Relaxed structures: Cmcm ScGe(111) on Fm-3m Cu(100)

2 cells of ScGe(111) on 9 of Cu(100), with [10-1] along [01-3]; the film is strained by +3.3% and −3.2% in the plane and +0.5% along its normal. The learned potential PET-MAD placed the film on the substrate, for up to three pairs of terminations. DFT then relaxed up to 6 Å on each side of the interface, with the rest of the substrate held and the rest of the film rigid, and the same atoms of each slab alone.

The interface (63 Cu, 20 Ge and 20 Sc atoms), relaxed in r2SCAN+rVV10:
103
Lattice="2.5239 5.0479 0 -10.0957 2.5239 0 0 0 38.4" pbc="T T F"
Cu -7.572 2.523 7.225
Cu -5.048 2.523 7.225
Cu -2.524 2.523 7.225
Cu 0 2.523 7.225
Cu -7.572 5.047 7.225
Cu -5.048 5.047 7.225
Cu -2.524 5.047 7.225
Cu 0 5.047 7.225
Cu 2.524 5.047 7.225
Cu -3.787 1.261 8.943
Cu -1.263 1.261 8.943
Cu -8.834 3.784 8.943
Cu -6.31 3.784 8.943
Cu -3.787 3.784 8.943
Cu -1.263 3.784 8.943
Cu 1.261 3.784 8.943
Cu -6.31 6.308 8.943
Cu -3.787 6.308 8.943
Cu 0.001 0.001 10.721
Cu -7.571 2.525 10.721
Cu -5.047 2.525 10.721
Cu -2.523 2.525 10.721
Cu 0.001 2.525 10.721
Cu -7.571 5.049 10.721
Cu -5.047 5.049 10.721
Cu -2.523 5.049 10.721
Cu 0.001 5.049 10.721
Cu -3.786 1.262 12.475
Cu -1.262 1.262 12.475
Cu -8.834 3.786 12.475
Cu -6.31 3.786 12.475
Cu -3.786 3.786 12.475
Cu -1.262 3.786 12.475
Cu 1.262 3.786 12.475
Cu -6.31 6.31 12.475
Cu -3.786 6.31 12.475
Cu -5.084 2.52 14.242
Cu -2.501 2.511 14.222
Cu -2.521 5.049 14.241
Cu 0.036 5.036 14.244
Cu -10.082 2.529 14.316
Cu 0.039 2.502 14.254
Cu -7.599 2.556 14.271
Cu -7.573 5.07 14.294
Cu -5.082 5.065 14.251
Cu -3.823 3.747 15.917
Cu -3.725 1.257 15.962
Cu -1.207 3.744 15.961
Cu -3.844 6.32 15.997
Cu -1.264 1.293 16.081
Cu -6.339 3.811 16.092
Cu 1.258 3.813 16.111
Cu -6.292 6.331 16.132
Cu -8.806 3.845 16.151
Cu -2.469 4.988 17.48
Cu -5.089 2.394 17.703
Cu 0.014 0.157 17.803
Cu -2.629 2.576 17.82
Cu -4.906 4.947 17.867
Cu -7.516 5.088 17.938
Cu -7.543 2.451 18.034
Cu -0.159 2.664 17.958
Cu -0.031 5.143 17.979
Ge -4.172 3.279 19.725
Ge 1.95 4.161 19.784
Sc -2.596 5.543 19.922
Sc -8.998 3.972 20.013
Sc -2.034 1.635 20.442
Ge -0.445 3.946 20.369
Ge -6.652 2.782 20.45
Sc -5.822 5.526 20.457
Ge 0.2 2.157 22.436
Ge -3.543 5.991 22.414
Sc -4.417 3.249 22.467
Sc 1.87 4.468 22.491
Sc -7.601 3.393 23.124
Sc -1.294 4.64 23.095
Ge -2.188 1.907 23.232
Ge -5.948 5.718 23.238
Ge -5.322 3.888 25.027
Ge 0.988 5.15 25.027
Sc 0.107 2.428 25.145
Sc -3.679 6.214 25.145
Sc -3.06 2.622 25.79
Sc -6.846 6.408 25.79
Ge -7.728 3.686 25.909
Ge -1.418 4.948 25.909
Ge -7.077 1.88 27.684
Ge -0.768 3.142 27.684
Sc -1.656 0.417 27.814
Sc -5.442 4.203 27.814
Sc -8.608 4.385 28.443
Sc -2.298 5.647 28.443
Ge -3.166 2.898 28.517
Ge -6.951 6.684 28.517
Sc -7.152 2.201 30.424
Sc -0.843 3.463 30.424
Ge -2.603 1.17 30.494
Ge -6.389 4.956 30.494
Sc -4.069 3.56 30.984
Sc 2.241 4.822 30.984
Ge -8.74 4.526 31.28
Ge -2.43 5.787 31.28

The strained slab of Cmcm ScGe(111) alone (20 Ge and 20 Sc atoms), relaxed in r2SCAN+rVV10:
40
Lattice="2.5239 5.0479 0 -10.0957 2.5239 0 0 0 25.6" pbc="T T F"
Ge -4.315 3.106 6.978
Ge 1.994 4.368 6.978
Sc -8.988 4.083 7.268
Sc -2.678 5.345 7.268
Ge -6.678 2.681 7.717
Ge -0.368 3.943 7.717
Sc -2.107 1.641 7.851
Sc -5.893 5.427 7.851
Ge 0.23 2.192 9.744
Ge -3.556 5.978 9.744
Sc -4.43 3.229 9.809
Sc 1.88 4.491 9.809
Sc -7.596 3.405 10.445
Sc -1.286 4.667 10.445
Ge -2.172 1.939 10.582
Ge -5.958 5.725 10.582
Ge -5.316 3.917 12.36
Ge 0.993 5.179 12.36
Sc 0.113 2.457 12.477
Sc -3.673 6.243 12.477
Sc -3.054 2.651 13.122
Sc -6.84 6.437 13.122
Ge -7.722 3.715 13.241
Ge -1.412 4.977 13.241
Ge -7.072 1.909 15.016
Ge -0.762 3.171 15.016
Sc -1.651 0.446 15.147
Sc -5.437 4.232 15.147
Ge -3.16 2.927 15.85
Sc -8.602 4.414 15.775
Sc -2.293 5.676 15.775
Ge -6.946 6.713 15.85
Ge -2.598 1.199 17.826
Sc -7.147 2.23 17.757
Sc -0.837 3.492 17.757
Ge -6.384 4.985 17.826
Sc -4.063 3.589 18.317
Sc 2.247 4.851 18.317
Ge -8.734 4.555 18.613
Ge -2.425 5.816 18.613
